Relaxed crystal structures

PdICl (P3m1), relaxed in r2SCAN+rVV10:
{"group": "P3m1", "cell": {"a": 7.688, "c": 5.025}, "sites": [["Pd", "3d", 0.16, 0.84, 0], ["Cl", "3d", 0.8563, 0.1437, 0.2388], ["I", "3d", 0.4921, 0.5079, 0.737]]}

PdICl (P21/c), relaxed in r2SCAN+rVV10:
{"group": "P2_1/c", "cell": {"a": 10.971, "b": 4.475, "c": 6.675, "beta": 97.83}, "sites": [["Pd", "4e", 0.2794, 0.4839, 0.5119], ["Cl", "4e", 0.3938, 0.3375, 0.8274], ["I", "4e", 0.1457, 0.6434, 0.1818]]}

PdICl (Pc), relaxed in r2SCAN+rVV10:
{"group": "Pc", "cell": {"a": 5.863, "b": 4.184, "c": 13.934, "beta": 107.74}, "sites": [["Pd", "2a", 0, 0.2371, 0], ["Pd", "2a", -0.0021, 0.2523, 0.2595], ["Cl", "2a", 0.2417, 0.0547, 0.1623], ["Cl", "2a", 0.2393, 0.0157, 0.412], ["I", "2a", 0.7315, 0.4924, 0.0936], ["I", "2a", 0.7091, 0.5207, 0.3408]]}

Pd2I2BrCl (P1), relaxed in r2SCAN+rVV10:
{"group": "P1", "cell": {"a": 5.745, "b": 4.345, "c": 6.785, "alpha": 89.47, "beta": 99.05, "gamma": 90.65}, "sites": [["Pd", "1a", 0, 0.2366, 0], ["Pd", "1a", 0.0028, 0.7573, 0.4933], ["Cl", "1a", 0.2288, 0.0825, 0.3111], ["Br", "1a", 0.2492, 0.9145, 0.8163], ["I", "1a", 0.7413, 0.3915, 0.6676], ["I", "1a", 0.7333, 0.5942, 0.1687]]}

Pd2IBrCl2 (P1), relaxed in r2SCAN+rVV10:
{"group": "P1", "cell": {"a": 5.677, "b": 4.091, "c": 6.702, "alpha": 91.13, "beta": 102.84, "gamma": 89.18}, "sites": [["Pd", "1a", 0, 0.24, 0], ["Pd", "1a", 0.0017, 0.7612, 0.4942], ["Cl", "1a", 0.2447, 0.0455, 0.3111], ["Cl", "1a", 0.2375, 0.946, 0.8127], ["I", "1a", 0.7207, 0.4372, 0.6678], ["Br", "1a", 0.7434, 0.569, 0.1743]]}

PdICl (Pca21), relaxed in r2SCAN+rVV10:
{"group": "Pca2_1", "cell": {"a": 6.663, "b": 4.38, "c": 11.112}, "sites": [["Pd", "4a", 0.4015, 0.2349, 0], ["Cl", "4a", 0.6887, 0.0844, 0.1162], ["I", "4a", 0.1031, 0.3928, 0.8668]]}

Pd2I3Cl (Pc), relaxed in rev-vdW-DF2:
{"group": "Pc", "cell": {"a": 6.582, "b": 8.305, "c": 6.68, "beta": 104.1}, "sites": [["Pd", "2a", 0.246, 0.8852, 0.5], ["Pd", "2a", 0.7538, 0.6237, 0.5041], ["I", "2a", 0.0168, 0.3377, 0.7686], ["I", "2a", 0.9783, 0.1477, 0.228], ["Cl", "2a", 0.4469, 0.9224, 0.2454], ["I", "2a", 0.5225, 0.6004, 0.7727]]}

Pd2IBrCl2 (Pc), relaxed in r2SCAN+rVV10:
{"group": "Pc", "cell": {"a": 5.842, "b": 8.352, "c": 6.636, "beta": 110.23}, "sites": [["Pd", "2a", 0.0012, 0.3611, 0.0025], ["Pd", "2a", 0, 0.1221, 0.5], ["Cl", "2a", 0.2388, 0.2737, 0.7944], ["Cl", "2a", 0.2415, 0.205, 0.2998], ["I", "2a", 0.726, 0.4535, 0.2093], ["Br", "2a", 0.7401, 0.0355, 0.6984]]}

Pd2IBrCl2 (Pc), relaxed in r2SCAN+rVV10:
{"group": "Pc", "cell": {"a": 5.817, "b": 4.062, "c": 13.684, "beta": 107.79}, "sites": [["Pd", "2a", 0, 0.255, 0], ["Pd", "2a", -0.0024, 0.2637, 0.2624], ["Cl", "2a", 0.2408, 0.0744, 0.1639], ["Cl", "2a", 0.245, 0.0068, 0.413], ["I", "2a", 0.7248, 0.5111, 0.0944], ["Br", "2a", 0.7263, 0.5128, 0.345]]}

Pd2IBrCl2 (Pc), relaxed in r2SCAN+rVV10:
{"group": "Pc", "cell": {"a": 5.867, "b": 8.185, "c": 6.692, "beta": 109.72}, "sites": [["Pd", "2a", 0, 0.1206, 0], ["Pd", "2a", 0.0053, 0.3819, 0.5196], ["Cl", "2a", 0.2392, 0.0296, 0.7951], ["Cl", "2a", 0.2471, 0.4723, 0.3244], ["I", "2a", 0.7253, 0.2189, 0.2039], ["Br", "2a", 0.742, 0.2859, 0.7085]]}

Pd2IBrCl2 (Pc), relaxed in r2SCAN:
{"group": "Pc", "cell": {"a": 6.021, "b": 8.728, "c": 6.605, "beta": 110.14}, "sites": [["Pd", "2a", 0, 0.1208, 0], ["Pd", "2a", 0.0072, 0.3821, 0.5196], ["Cl", "2a", 0.2246, 0.0389, 0.783], ["Cl", "2a", 0.2354, 0.4618, 0.312], ["I", "2a", 0.7403, 0.2083, 0.2173], ["Br", "2a", 0.7615, 0.2981, 0.7242]]}
